Relaxed structures: amorphous SiO2/HfO2 with an oxide layer of 50% Al and 50% Li

Each slab has the added oxide between SiO2 below and HfO2 above. Learned potentials melted, quenched and relaxed it. DFT then relaxed only its middle, for up to 12 steps.

A slab (Al4Hf24Li4O104Si24), relaxed in r2SCAN:
160
Lattice="10.5 0 0 0 10.5 0 0 0 28" pbc="T T F"
O 2.17 0.05 5.306
O 4.675 0.869 5.331
O 9.89 1.242 5.265
O 7.197 1.579 5.508
O 4.207 8.718 5.667
O 5.341 3.475 5.786
Si 3.661 10.243 5.935
Si 0.76 0.581 5.958
O 4.379 6.017 6.045
Si 5.706 1.906 6.051
O 2.787 3.875 6.147
Si 8.631 1.666 6.258
Si 4.265 4.461 6.5
Si 4.683 7.5 6.658
O 0.191 9.733 6.665
O 8.65 3.185 6.847
O 0.354 4.46 6.816
O 1.183 1.843 6.883
O 6.298 7.531 6.919
Si 1.56 3.396 7.095
O 8.454 5.859 7.222
O 8.646 0.603 7.501
Si 9.352 4.511 7.451
O 3.704 10.429 7.561
O 5.608 1.663 7.668
Si 7.62 7.162 7.806
O 8.622 8.437 7.803
Si 9.533 9.768 7.807
O 3.813 7.754 8.013
O 4.452 4.374 8.124
Si 4.726 0.668 8.591
O 2.054 3.38 8.64
O 9.582 4.357 9.047
O 10.398 10.092 9.137
Si 3.217 4.363 9.216
O 5.786 10.05 9.198
O 7.142 7.154 9.325
O 2.594 5.845 9.378
Si 3.566 7.149 9.539
O 3.913 1.297 9.81
O 7.86 2.622 10.105
Si 8.535 4.133 10.282
O 4.848 6.461 10.275
O 8.33 9.331 10.323
Si 6.729 9.62 10.447
O 7.266 5.11 10.496
O 2.793 8.236 10.512
Si 9.783 9.994 10.613
O 3.642 3.72 10.672
Si 6.435 6.595 10.722
Si 3.451 2.174 11.057
Si 7.932 1.594 11.341
O 6.207 8.339 11.258
O 6.739 0.474 11.406
O 9.405 0.882 11.363
O 0.373 9.148 11.44
O 9.521 4.126 11.555
O 1.977 1.743 11.684
Si 1.86 8.623 11.793
O 4.183 1.596 12.473
O 6.537 6.327 12.454
O 7.699 2.398 12.723
O 1.593 7.325 12.737
O 2.587 9.829 12.689
Si 2.681 0.928 12.939
Al 9.014 3.518 13.052
Li 6.595 8.449 13.068
Li 6.026 1.755 13.409
Si 7.388 6.073 13.786
O 8.367 4.834 13.994
O 8.225 7.463 14.038
O 9.657 10.024 14.099
O 10.119 2.747 14.185
Si 1.867 6.991 14.305
O 2.32 1.434 14.437
Li 1.349 3.632 14.459
O 3.442 6.957 14.483
O 5.571 8.767 14.651
O 1.233 5.6 14.879
O 6.296 5.962 15.02
Al 4.975 7.175 15.141
O 1.126 8.272 15.119
Hf 9.63 1.081 15.163
O 7.7 1.421 15.249
Hf 9.471 8.377 15.232
O 4.92 1.388 15.413
Li 9.188 4.186 15.517
Al 5.036 10.11 15.553
Al 3.217 1.956 15.891
O 2.662 3.605 16.267
O 3.523 9.825 16.423
O 0.336 0.091 16.641
O 9.975 6.919 16.637
O 8.473 9.503 16.626
Hf 6.67 2.051 16.793
O 10.448 3.706 16.766
O 7.8 3.775 16.762
O 5.328 3.677 16.864
O 4.865 6.816 16.861
Hf 1.376 5.134 16.951
O 6.125 10.241 17.026
Hf 1.718 8.986 17.069
Hf 6.552 5.418 17.208
O 2.16 7.055 17.216
O 7.342 7.375 17.29
O 3.261 1.591 17.691
Si 7.103 8.96 17.728
O 8.272 1.606 18.006
Hf 4.041 3.44 18.333
Hf 9.323 3.508 18.347
Hf 9.62 0.083 18.374
Hf 9.197 7.021 18.444
Hf 4.374 10.437 18.382
O 2.842 5.05 18.492
Hf 3.779 6.907 18.483
O 8.118 5.323 18.604
O 0.333 8.83 18.692
O 3.049 8.917 18.704
O 5.525 1.783 18.787
O 0.177 5.348 18.776
O 5.697 8.778 18.802
O 0.131 1.821 18.903
O 5.378 5.314 18.869
O 8.222 9.019 18.945
O 4.372 0.059 20.486
O 9.622 0.056 20.479
O 9.632 3.546 20.481
O 4.381 3.552 20.485
O 4.373 7.061 20.489
O 9.625 7.056 20.482
O 1.65 0.056 20.68
O 6.899 0.055 20.681
O 1.659 3.553 20.673
O 6.908 3.554 20.673
O 1.652 7.055 20.68
O 6.9 7.056 20.682
Hf 0.537 1.805 20.965
Hf 5.787 1.806 20.968
Hf 0.543 5.301 20.964
Hf 5.792 5.303 20.969
Hf 0.536 8.806 20.966
Hf 5.785 8.807 20.974
Hf 3.12 0.057 22.07
Hf 8.373 0.054 22.066
Hf 3.124 3.553 22.067
Hf 8.376 3.55 22.064
Hf 3.122 7.056 22.071
Hf 8.375 7.053 22.066
O 4.415 1.806 22.442
O 9.665 1.8 22.439
O 4.419 5.304 22.438
O 9.67 5.3 22.432
O 4.414 8.811 22.446
O 9.666 8.806 22.436
O 1.973 1.809 22.495
O 7.225 1.807 22.494
O 1.979 5.303 22.493
O 7.231 5.302 22.494
O 1.973 8.806 22.493
O 7.226 8.805 22.496

A slab (Al4Hf24Li4O104Si24), relaxed in r2SCAN:
160
Lattice="10.5 0 0 0 10.5 0 0 0 28" pbc="T T F"
O 2.688 8.373 5.225
O 8.114 7.74 5.322
O 5.634 8.903 5.265
O 0.233 7.231 5.547
O 8.917 5.226 5.558
O 9.83 2.774 5.77
O 2.514 5.866 5.895
Si 4.132 8.754 5.927
O 1.936 1.716 6.046
O 7.098 3.295 5.974
Si 9.237 6.753 5.985
Si 1.753 7.309 6.073
Si 7.04 8.724 6.069
O 4.581 2.198 6.235
O 4.945 4.82 6.216
Si 8.638 3.799 6.271
O 7.721 10.191 6.288
O 3.812 10.216 6.535
O 10.269 0.332 6.641
Si 0.407 1.832 6.597
Si 5.612 3.394 6.639
Si 3.354 1.25 6.746
Si 3.883 5.871 6.79
O 4.424 7.41 6.815
Si 8.854 0.055 7.401
O 9.16 6.843 7.608
O 6.888 8.104 7.591
O 1.863 7.658 7.692
O 8.757 3.938 7.898
O 0.353 2.418 8.135
O 5.71 3.415 8.243
O 3.043 1.366 8.315
O 8.46 1.379 8.251
O 3.432 5.638 8.345
O 9.001 9.326 8.445
Si 8.254 7.881 8.463
Si 9.342 2.672 8.729
Si 2.546 6.866 8.97
O 3.446 8.03 9.749
Si 5.59 3.007 9.818
Si 2.926 1.579 9.911
Li 7.9 5.403 9.88
O 8.137 7.285 9.93
O 1.488 6.205 9.957
O 6.392 1.649 10.212
O 4.021 2.764 10.226
O 9.461 2.845 10.281
O 3.01 0.103 10.529
O 1.591 2.33 10.498
O 6.175 4.36 10.533
Li 2.104 4.492 10.453
Li 10.45 7.11 10.62
O 5.434 9.649 10.577
Si 3.859 9.222 10.778
Si 0.152 2.324 11.282
Li 7.121 8.226 11.326
Si 6.15 0.454 11.358
O 10.189 0.875 11.765
O 8.283 4.696 11.787
O 7.45 10.282 12.034
Si 6.647 4.745 12.091
O 0.23 3.607 12.26
O 6.363 6.348 12.321
O 0.222 8.74 12.329
O 3.672 8.791 12.312
O 10.318 6.218 12.422
O 5.201 1.079 12.465
Si 9.639 4.744 12.714
Si 0.123 10.299 12.929
O 5.954 3.744 13.088
Si 0.438 7.444 13.334
O 1.522 0.327 13.436
O 2.016 7.221 13.527
Si 3.378 8.08 13.745
Al 7.619 10.038 13.826
Si 6.204 6.968 13.884
O 6.952 8.396 13.908
O 9.412 10.126 14.028
O 4.6 7.097 14.086
Hf 5.37 2.123 14.207
O 9.207 4.546 14.198
O 6.867 0.86 14.721
O 3.623 1.551 14.75
O 10.121 7.589 14.739
O 6.825 5.829 14.816
Al 2.44 0.27 14.952
O 3.163 9.099 14.986
O 1.155 5.239 15.303
Hf 9.758 5.547 15.815
Al 9.914 9.203 15.801
O 0.931 10.097 15.839
O 6.175 2.985 16.022
O 8.361 9.782 16.4
Hf 6.537 5.04 16.647
O 8.538 4.105 16.72
O 4.429 4.878 16.727
Hf 7.03 1.375 16.936
Hf 2.308 5.097 16.869
O 8.461 6.822 16.883
O 5.882 7.004 16.949
O 2.913 0.277 17.044
O 2.993 7.033 17.048
O 2.787 3.157 17.127
Hf 2.086 8.81 17.082
O 5.899 10.225 17.058
O 0.204 8.198 17.329
Hf 7.059 8.54 17.445
Al 2.015 1.722 17.734
O 0.294 5.314 17.734
O 0.403 2.223 17.952
O 5.511 1.78 18.329
O 8.154 1.94 18.526
Hf 9.462 3.444 18.456
Hf 4.379 3.486 18.495
Hf 4.555 6.723 18.484
Hf 9.587 6.91 18.608
Hf 4.468 10.442 18.569
O 5.804 5.005 18.69
O 5.463 8.596 18.836
O 2.9 8.925 18.91
O 3.08 5.179 18.985
O 8.276 8.434 18.999
O 3.104 1.659 19.112
O 8.542 5.241 19.1
O 4.266 3.447 20.655
O 9.517 3.439 20.658
O 4.272 6.939 20.655
O 9.521 6.942 20.655
O 4.271 10.437 20.658
O 9.52 10.439 20.657
O 1.747 6.942 20.847
O 6.994 10.44 20.849
O 1.741 3.44 20.853
O 6.991 3.441 20.852
O 6.996 6.942 20.855
O 1.744 10.441 20.853
Hf 2.857 1.691 21.142
Hf 8.108 1.691 21.141
Hf 2.86 5.192 21.139
Hf 8.108 5.191 21.141
Hf 2.863 8.692 21.141
Hf 8.113 8.691 21.142
Hf 0.271 3.439 22.241
Hf 5.52 3.441 22.239
Hf 0.278 6.94 22.237
Hf 5.525 6.94 22.241
Hf 0.275 10.438 22.241
Hf 5.528 10.439 22.239
O 4.231 1.696 22.61
O 9.48 1.691 22.614
O 4.228 5.194 22.616
O 9.481 5.194 22.612
O 4.236 8.69 22.615
O 9.487 8.692 22.615
O 1.421 1.689 22.668
O 6.671 1.689 22.664
O 1.421 5.191 22.662
O 6.67 5.189 22.666
O 1.428 8.689 22.664
O 6.677 8.692 22.667

A slab (Al4Hf24Li4O104Si24), relaxed in r2SCAN:
160
Lattice="10.5 0 0 0 10.5 0 0 0 28" pbc="T T F"
O 8.064 9.692 5.158
O 6.904 7.275 5.399
O 8.141 2.042 5.599
O 1.685 6.778 5.669
O 9.667 7.594 5.674
O 1.143 9.414 5.663
O 4.306 6.373 5.796
Si 8.178 8.204 5.863
O 1.596 1.596 5.977
O 2.412 4.269 6.037
Si 8.206 0.493 6.153
Si 0.683 7.931 6.197
Si 2.838 5.842 6.323
O 10.346 3.455 6.352
Si 0.858 0.258 6.545
Si 5.647 7.048 6.451
Si 1.409 3.101 6.61
O 9.749 0.4 6.667
Si 8.802 3.103 6.676
O 8.108 4.556 6.851
O 6.993 0.261 7.248
O 5.395 8.51 7.181
O 7.948 8.412 7.484
O 6.148 6.028 7.6
O 0.767 7.976 7.827
O 2.857 6.079 7.917
Si 6.639 9.309 7.916
O 8.52 2.298 8.072
O 1.36 10.481 8.068
O 1.627 2.932 8.197
Si 7.375 5.182 8.168
O 8.741 5.761 8.821
Si 0.899 9.18 8.918
O 6.852 3.969 9.102
Si 7.456 2.481 9.334
Si 2.486 5.807 9.479
O 7.027 9.289 9.52
O 9.881 9.742 9.459
O 6.194 1.47 9.561
O 3.622 1.957 9.608
Si 2.293 2.834 9.623
O 0.847 6.057 9.815
O 2.77 4.322 9.98
Si 9.733 6.181 10.002
O 1.967 8.928 10.101
Si 8.585 9.091 10.169
O 3.668 6.581 10.265
O 9.142 7.612 10.35
Si 4.848 1.492 10.557
O 1.084 2.38 10.581
O 8.306 2.431 10.714
O 4.398 0.012 11.052
O 6.387 6.136 11.133
Li 6.005 9.468 11.318
O 9.204 5.412 11.367
Al 3.194 9.19 11.425
Si 4.801 6.616 11.454
O 8.11 9.428 11.705
O 5.22 2.457 11.782
O 4.718 8.182 11.773
Si 7.695 5.752 12.055
Si 1.049 2.564 12.186
Si 8.428 2.751 12.285
O 1.646 4.011 12.596
O 7.541 4.185 12.633
O 9.984 2.778 12.655
Li 0.199 5.205 12.741
O 4.373 5.65 12.667
O 1.891 1.334 12.775
O 10.153 8.336 12.943
O 2.278 8.881 12.923
O 7.912 7.035 13.038
Si 8.565 8.584 13.076
O 7.69 1.79 13.334
O 1.419 6.434 13.518
Si 1.104 8.033 13.635
Hf 5.796 2.897 13.681
Hf 2.923 5.044 13.803
O 3.77 3.12 14.107
Al 2.622 1.792 14.288
O 8.066 9.489 14.287
O 5.943 1.302 14.87
Al 7.643 0.574 14.976
O 1.196 2.52 14.962
O 5.988 4.353 14.982
O 0.883 8.394 15.213
O 3.36 0.693 15.369
O 9.697 4.067 15.626
Li 2.305 9.691 15.563
O 9.229 1.326 15.675
Si 10.298 2.557 15.691
O 3.401 5.449 15.665
Hf 4.943 4.674 16.599
O 6.848 10.441 16.644
Hf 4.877 0.853 16.657
O 1.037 6.287 17.04
O 5.913 6.298 17.127
Hf 0.113 8.18 17.125
O 5.618 2.763 17.197
O 1.279 9.928 17.207
O 0.317 2.485 17.308
Hf 10.025 4.932 17.383
O 4.268 9.612 17.381
O 9.017 6.738 17.53
Li 5.023 7.947 17.656
O 9.303 9.606 17.793
Al 10.127 0.762 17.87
O 3.315 1.301 18.223
O 3.219 4.361 18.158
O 8.353 4.338 18.256
O 8.559 1.366 18.515
Hf 7.255 6.207 18.543
Hf 7.421 10.004 18.492
Hf 2.039 2.727 18.616
Hf 7.059 2.771 18.631
Hf 2.296 6.179 18.615
Hf 2.669 9.723 18.597
O 3.438 7.73 18.684
O 0.756 4.548 19.048
O 0.915 7.986 19.014
O 6.576 8.125 18.966
O 6.074 0.959 19.094
O 6.052 4.566 19.134
O 0.855 0.992 19.17
O 2.062 2.779 20.714
O 7.318 2.776 20.722
O 2.067 6.275 20.714
O 7.318 6.269 20.719
O 2.062 9.772 20.713
O 7.312 9.778 20.721
O 4.788 2.775 20.907
O 10.038 2.779 20.918
O 4.79 6.275 20.916
O 10.039 6.278 20.911
O 4.786 9.778 20.916
O 10.032 9.775 20.906
Hf 0.648 1.025 21.194
Hf 5.903 1.027 21.205
Hf 0.653 4.529 21.199
Hf 5.905 4.524 21.202
Hf 0.652 8.029 21.196
Hf 5.901 8.026 21.202
Hf 3.315 2.774 22.298
Hf 8.566 2.776 22.309
Hf 3.315 6.274 22.302
Hf 8.568 6.275 22.304
Hf 3.312 9.775 22.301
Hf 8.566 9.774 22.303
O 2.016 1.025 22.667
O 4.457 1.03 22.726
O 7.269 1.029 22.681
O 9.711 1.021 22.722
O 2.017 4.53 22.677
O 4.459 4.521 22.721
O 7.269 4.525 22.68
O 9.713 4.53 22.727
O 2.019 8.027 22.671
O 4.46 8.024 22.727
O 7.271 8.025 22.672
O 9.713 8.028 22.724

A slab (Al4Hf24Li4O104Si24), relaxed in r2SCAN:
160
Lattice="10.5 0 0 0 10.5 0 0 0 28" pbc="T T F"
O 3.106 8.949 5.211
O 0.48 10.253 5.24
O 5.95 8.423 5.362
O 4.925 0.256 5.692
O 8.492 9.428 5.799
O 8.967 1.576 5.94
Si 4.584 9.181 5.889
Si 1.683 9.349 5.934
O 7.892 6.78 6.037
Si 9.61 0.079 6.118
Si 7.364 8.308 6.206
O 0.907 7.991 6.327
O 6.48 2.259 6.455
O 8.209 4.13 6.631
O 10.202 5.732 6.75
Si 5.309 1.259 6.896
Si 8.014 2.541 6.862
Si 8.597 5.654 6.981
O 2.145 10.183 7.246
O 3.987 2.076 7.264
Si 0.682 6.831 7.406
O 4.511 8.769 7.483
O 10.131 0.107 7.676
O 2.105 6.207 7.777
O 7.072 8.589 7.79
Si 1.116 0.447 8.239
O 5.833 0.377 8.158
O 1.533 2.036 8.224
O 8.243 2.182 8.434
Si 5.747 9.278 8.428
Si 3.064 2.583 8.462
O 3.358 4.165 8.53
O 8.265 6.064 8.531
O 0.012 7.313 8.81
Si 2.675 5.5 9.097
O 3.85 6.54 9.616
Si 9.185 6.842 9.601
O 6.083 3.066 9.82
O 1.047 10.487 9.787
O 3.666 2.064 9.918
Si 7.611 2.491 9.892
O 5.437 8.72 9.909
O 1.694 5.104 10.3
O 8.589 8.152 10.353
O 2.887 8.846 10.403
Si 4.157 7.87 10.488
O 8.632 3.529 10.551
Si 4.748 2.946 10.784
O 7.697 1.204 10.903
O 9.499 5.861 10.856
Si 1.566 9.527 10.965
O 4.008 4.345 11.265
O 0.519 8.363 11.408
Si 8.547 4.75 11.595
Si 2.368 4.507 11.703
Si 9.417 8.477 11.72
Li 5.394 5.739 11.995
O 4.399 7.439 12.03
O 7.081 5.074 12.06
O 9.226 9.998 12.132
O 5.332 2.394 12.179
O 1.756 3.197 12.24
Si 8.39 0.825 12.315
O 1.853 10.399 12.317
O 2.147 5.785 12.735
Li 0.159 6.018 12.815
Li 1.14 1.707 12.876
O 9.482 4.405 12.922
O 9.056 7.492 12.916
O 4.45 10.305 12.907
O 9.488 1.839 12.973
Al 5.528 1.069 13.238
Li 6.24 3.911 13.333
O 7.231 0.581 13.441
Si 2.976 10.342 13.528
Hf 3.448 6.91 13.745
O 4.772 5.438 13.899
Si 9.265 3.163 13.953
O 2.681 1.223 14.342
O 2.823 8.961 14.381
O 7.749 3.067 14.499
Al 8.542 7.101 14.504
O 5.413 1.765 14.881
O 9.882 6.008 14.915
O 6.943 6.662 15.027
O 10.268 2.992 15.194
O 1.943 6.851 15.368
Al 5.427 5.701 15.532
Hf 7.311 1.297 15.636
O 4.552 7.371 15.612
O 8.601 8.507 15.562
Hf 3.69 2.047 15.914
Si 0.595 6.177 15.917
O 4.476 4.198 16.216
O 6.342 10.128 16.268
Hf 6.458 8.139 16.541
O 3.707 0.132 16.553
Hf 3.103 8.596 16.567
O 8.861 0.337 16.724
Al 0.452 3.091 16.777
O 1.027 4.8 16.77
O 1.913 2.139 17.022
O 1.121 9.663 16.952
Hf 9.679 8.979 17.149
O 6.145 5.889 17.244
O 0.018 7.041 17.214
O 7.314 2.306 17.337
O 4.868 8.665 17.745
O 4.648 2.208 17.87
O 7.98 7.825 18.012
Hf 4.963 4.215 18.142
O 2.47 7.442 18.074
O 10.232 2.249 18.194
Hf 4.943 0.163 18.263
Hf 1.327 0.645 18.333
Hf 8.453 1.221 18.528
Hf 1.489 5.912 18.575
Hf 8.134 5.912 18.569
O 3.133 4.745 18.921
O 9.958 5.154 18.974
O 10.019 10.148 18.95
O 3.035 10.328 19.024
O 6.804 10.439 18.998
O 6.784 4.525 19.099
O 1.357 0.886 20.635
O 4.858 0.886 20.639
O 8.358 0.887 20.639
O 1.359 6.138 20.645
O 4.858 6.134 20.642
O 8.362 6.138 20.641
O 1.362 3.611 20.834
O 4.86 3.607 20.835
O 8.361 3.611 20.839
O 1.361 8.859 20.837
O 4.861 8.857 20.833
O 8.36 8.859 20.835
Hf 3.111 4.725 21.124
Hf 6.611 4.723 21.124
Hf 10.111 4.726 21.126
Hf 3.112 9.972 21.119
Hf 6.612 9.974 21.122
Hf 10.11 9.974 21.12
Hf 1.361 2.136 22.221
Hf 4.86 2.135 22.225
Hf 8.361 2.136 22.225
Hf 1.359 7.388 22.229
Hf 4.86 7.387 22.226
Hf 8.36 7.387 22.226
O 3.11 0.84 22.59
O 6.611 0.84 22.596
O 10.11 0.841 22.592
O 3.11 3.282 22.649
O 10.113 3.281 22.649
O 3.112 6.091 22.597
O 6.611 6.091 22.595
O 10.109 6.092 22.6
O 3.111 8.533 22.65
O 6.609 8.532 22.65
O 10.11 8.535 22.649
O 6.609 3.281 22.651

A slab (Al4Hf24Li4O104Si24), relaxed in r2SCAN:
160
Lattice="10.5 0 0 0 10.5 0 0 0 28" pbc="T T F"
O 5.563 3.87 5.24
O 8.309 4.967 5.254
O 2.836 3.386 5.474
O 0.028 6.51 5.514
O 0.514 9.245 5.63
O 0.252 3.848 5.738
O 1.137 1.319 5.932
Si 7.028 4.199 5.942
Si 9.777 5.136 5.976
O 6.629 0.207 6.135
Si 4.324 3.213 6.116
O 9.182 0.542 6.153
O 4.456 1.588 6.245
O 7.637 2.713 6.15
Si 1.472 2.885 6.211
Si 0.607 7.782 6.344
O 4.326 9.26 6.294
Si 0.201 0.11 6.465
Si 7.81 1.194 6.65
Si 5.103 0.162 6.686
O 2.194 7.564 6.662
O 6.644 5.121 7.237
Si 3.623 8.075 7.233
O 4.559 6.758 7.446
O 4.365 4.037 7.539
O 9.522 5.233 7.563
O 10.154 7.907 7.667
O 1.792 2.909 7.802
Si 5.218 5.362 8.005
O 0.399 10.289 8.086
O 5.194 0.178 8.294
O 7.838 1.337 8.252
O 3.38 8.829 8.658
Si 10.381 8.952 8.899
Li 7.308 8.395 9.039
Si 9.639 4.829 9.117
O 8.407 3.808 9.318
Si 1.525 2.886 9.391
Si 7.709 2.359 9.54
Si 4.393 9.859 9.457
O 0.532 4.14 9.572
O 5.122 5.253 9.647
O 7.192 6.735 9.627
O 9 9.171 9.754
O 6.169 2.558 9.918
O 0.892 8.225 9.934
O 2.993 3.014 10.028
O 5.74 9.138 10.049
O 0.67 1.652 10.068
O 9.731 6.14 10.051
Si 6.216 6.089 10.649
O 3.611 0.119 10.652
O 8.565 1.719 10.775
Si 0.302 7.005 10.883
Hf 4.649 3.316 10.981
Si 10.084 1.424 11.255
O 1.524 6.149 11.444
Si 9.073 9.126 11.436
Si 5.992 8.787 11.629
O 6.557 4.814 11.652
O 5.63 7.207 11.705
O 9.998 10.396 11.814
O 3.85 4.861 11.951
O 9.871 7.812 11.964
O 7.555 9.114 11.959
Si 3.746 0.461 12.334
O 2.445 1.621 12.32
O 4.904 1.72 12.435
Si 2.476 5.411 12.549
O 4.96 9.62 12.497
O 10.446 2.35 12.555
Si 1.469 2.489 13.24
O 1.751 4.093 13.178
Si 6.781 4.823 13.313
Li 3.528 8.336 13.544
Li 8.777 2.993 13.645
O 6.757 3.251 13.683
O 8.325 5.235 13.666
O 2.555 6.477 13.769
O 3.138 10.313 13.753
Al 5.793 1.849 14.046
O 5.67 5.683 14.034
O 6.899 0.653 14.603
O 1.45 2.148 14.83
O 4.422 1.938 15.196
O 9.267 2.036 15.203
O 0.135 4.713 15.274
O 0.151 7.332 15.258
O 4.174 8.351 15.296
Hf 8.963 6.065 15.362
Hf 1.797 5.805 15.568
Al 8.187 0.765 15.701
Hf 5.262 6.762 15.696
O 7.283 6.942 15.7
Hf 3.68 10.396 15.691
O 3.773 5.295 15.937
Hf 0.228 2.856 16.222
O 9.184 9.928 16.556
Hf 3.884 3.325 16.714
O 1.892 9.687 16.674
O 8.661 4.377 16.773
O 5.316 10.18 16.804
O 1.878 4.063 16.919
Hf 0.269 8.377 16.942
O 5.754 3.76 16.959
O 3.108 1.493 17.368
O 7.837 1.632 17.396
Al 7.322 3.338 17.437
O 1.614 6.675 17.461
O 9.334 7.04 17.535
O 5.374 7.177 17.726
O 0.216 1.529 17.914
Hf 5.458 9.045 18.313
Hf 1.95 0.319 18.397
Hf 8.983 0.272 18.41
Al 1.975 5.152 18.513
Hf 9.063 5.413 18.532
Li 5.265 5.431 18.649
O 3.57 4.383 18.802
O 0.187 9.508 18.818
O 7.405 4.276 18.948
O 0.284 4.546 18.906
O 3.588 9.56 18.935
O 7.359 9.564 18.903
O 1.968 0.332 20.544
O 5.473 0.33 20.543
O 8.972 0.334 20.544
O 1.977 5.583 20.557
O 5.476 5.582 20.557
O 8.979 5.587 20.563
O 1.972 3.056 20.748
O 5.475 3.055 20.745
O 1.977 8.303 20.741
O 5.475 8.301 20.741
O 8.976 8.306 20.749
O 8.975 3.059 20.752
Hf 0.225 4.174 21.045
Hf 3.725 4.171 21.037
Hf 7.225 4.173 21.042
Hf 0.227 9.421 21.025
Hf 3.726 9.419 21.023
Hf 7.224 9.419 21.027
Hf 1.972 1.581 22.132
Hf 5.473 1.581 22.13
Hf 8.972 1.581 22.133
Hf 1.978 6.836 22.139
Hf 5.476 6.835 22.14
Hf 8.978 6.838 22.145
O 0.22 0.286 22.5
O 3.723 0.288 22.495
O 7.222 0.286 22.5
O 0.233 5.54 22.52
O 3.728 5.539 22.512
O 7.226 5.54 22.517
O 0.223 2.728 22.566
O 3.723 2.729 22.561
O 7.222 2.728 22.564
O 0.23 7.984 22.559
O 3.726 7.984 22.56
O 7.224 7.983 22.561

A slab (Al4Hf24Li4O104Si24), relaxed in r2SCAN:
160
Lattice="10.5 0 0 0 10.5 0 0 0 28" pbc="T T F"
O 8.124 0.929 5.233
O 9.106 3.44 5.434
O 7.974 6.078 5.377
O 5.513 0.102 5.546
O 0.269 1.223 5.505
O 7.489 8.835 5.45
Si 9.298 1.867 5.871
Si 7.098 10.354 5.895
O 2.879 0.58 6.045
O 4.642 2.486 6.138
Si 7.268 7.373 6.131
Si 8.251 4.642 6.156
O 5.643 7.14 6.17
O 1.047 9.253 6.31
Si 1.318 0.357 6.426
Si 4.408 0.924 6.43
O 6.774 4.021 6.355
O 4.247 4.987 6.392
O 2.831 7.26 6.489
Si 5.257 3.793 6.824
Si 4.265 6.544 6.812
Si 1.547 7.996 7.216
O 7.22 0.104 7.507
O 9.171 1.807 7.491
O 9.016 5.047 7.545
O 0.276 7.023 7.499
O 8.074 7.434 7.564
O 4.71 0.629 8.02
O 1.049 0.831 7.963
Si 9.333 6.546 8.119
O 5.75 8.758 8.323
O 5.366 3.629 8.437
O 4.401 6.579 8.434
Si 10.263 1.562 8.644
O 2.059 8.61 8.623
Si 6.03 10.327 8.56
O 2.837 3.448 8.997
O 0.233 3.001 9.358
Si 5.193 7.625 9.384
Si 4.327 3.633 9.662
O 9.122 6.71 9.707
Si 1.569 3.772 9.919
O 1.396 5.398 9.922
O 9.671 0.784 9.954
O 6.417 0.134 10.083
Si 2.462 8.658 10.153
O 6.447 7.126 10.308
O 4.022 8.216 10.365
O 2.243 10.231 10.486
O 4.545 2.308 10.577
O 7.638 4.707 10.642
Li 9.098 3.712 10.683
O 4.227 4.88 10.683
Si 7.833 6.247 10.655
O 1.362 7.749 10.959
Si 1.202 6.198 11.33
O 1.885 3.471 11.498
Si 9.557 0.848 11.582
Si 6.58 0.014 11.68
O 10.319 5.556 11.854
O 8.209 0.019 12.012
Si 2.124 0.011 12.068
O 9.324 2.365 12.144
Al 3.294 4.53 12.113
Si 4.453 2.07 12.17
O 8.196 6.861 12.212
O 0.515 0.449 12.294
O 5.902 1.331 12.428
Li 6.385 7.527 12.433
O 5.856 9.315 12.439
O 3.063 1.252 12.522
O 2.257 5.903 12.621
O 2.704 9.205 12.748
Li 0.889 2.475 12.907
O 4.259 3.415 13.04
Si 9.334 6.003 13.078
Al 4.243 8.796 13.54
O 5.037 7.211 13.626
Al 8.774 2.988 13.741
O 8.677 4.708 13.709
O 10.364 6.751 14.122
Li 6.448 0.557 14.171
O 4.57 10.361 14.397
O 7.43 2.252 14.641
O 10.255 2.729 14.695
Hf 1.739 6.581 14.881
Al 4.954 6.18 14.995
O 3.062 8.075 14.962
O 6.234 5.004 15.084
O 3.353 5.268 15.203
Si 4.028 0.496 15.735
O 4.486 2.064 15.948
Hf 6.585 3.393 16.025
O 2.547 0.025 16.31
O 1.174 4.976 16.428
Hf 10.437 3.321 16.526
O 4.907 7.111 16.57
O 1.737 2.401 16.668
Hf 3.18 3.779 16.702
O 8.449 4.017 16.759
O 1.538 7.477 16.771
O 8.395 9.956 16.79
O 4.912 10.095 16.85
Hf 3.349 8.433 17.017
O 5.024 4.306 17.205
O 6.786 1.888 17.799
O 10.215 1.757 17.894
O 9.768 6.961 18.038
Hf 1.819 0.894 18.115
O 7.068 6.96 18.102
Hf 8.44 8.486 18.077
Hf 8.505 0.816 18.228
Hf 8.458 5.375 18.299
Hf 5.166 5.995 18.265
Hf 1.362 6.086 18.265
Hf 5.186 0.831 18.37
O 3.475 1.905 18.437
O 2.838 4.603 18.532
O 3.31 7.074 18.545
O 10.303 4.539 18.726
O 3.061 9.804 18.722
O 9.905 9.73 18.83
O 6.834 9.863 18.84
O 6.712 4.597 18.88
O 1.439 0.527 20.397
O 4.939 0.534 20.394
O 8.439 0.535 20.396
O 1.443 5.777 20.401
O 4.94 5.786 20.398
O 8.439 5.787 20.401
O 1.442 3.251 20.591
O 4.94 3.26 20.594
O 8.443 3.261 20.589
O 1.44 8.501 20.582
O 4.941 8.508 20.596
O 8.439 8.508 20.594
Hf 3.19 4.373 20.883
Hf 6.691 4.377 20.879
Hf 10.194 4.375 20.882
Hf 3.189 9.622 20.875
Hf 6.689 9.625 20.881
Hf 10.191 9.624 20.876
Hf 1.439 1.784 21.982
Hf 4.939 1.787 21.98
Hf 8.44 1.791 21.978
Hf 1.44 7.039 21.98
Hf 4.939 7.037 21.985
Hf 8.44 7.04 21.985
O 3.189 0.492 22.347
O 10.189 0.494 22.349
O 6.687 0.497 22.35
O 3.188 2.933 22.412
O 6.692 2.937 22.404
O 10.19 2.936 22.409
O 3.193 5.744 22.355
O 6.688 5.746 22.353
O 10.19 5.746 22.354
O 3.185 8.186 22.406
O 6.69 8.188 22.413
O 10.194 8.188 22.405
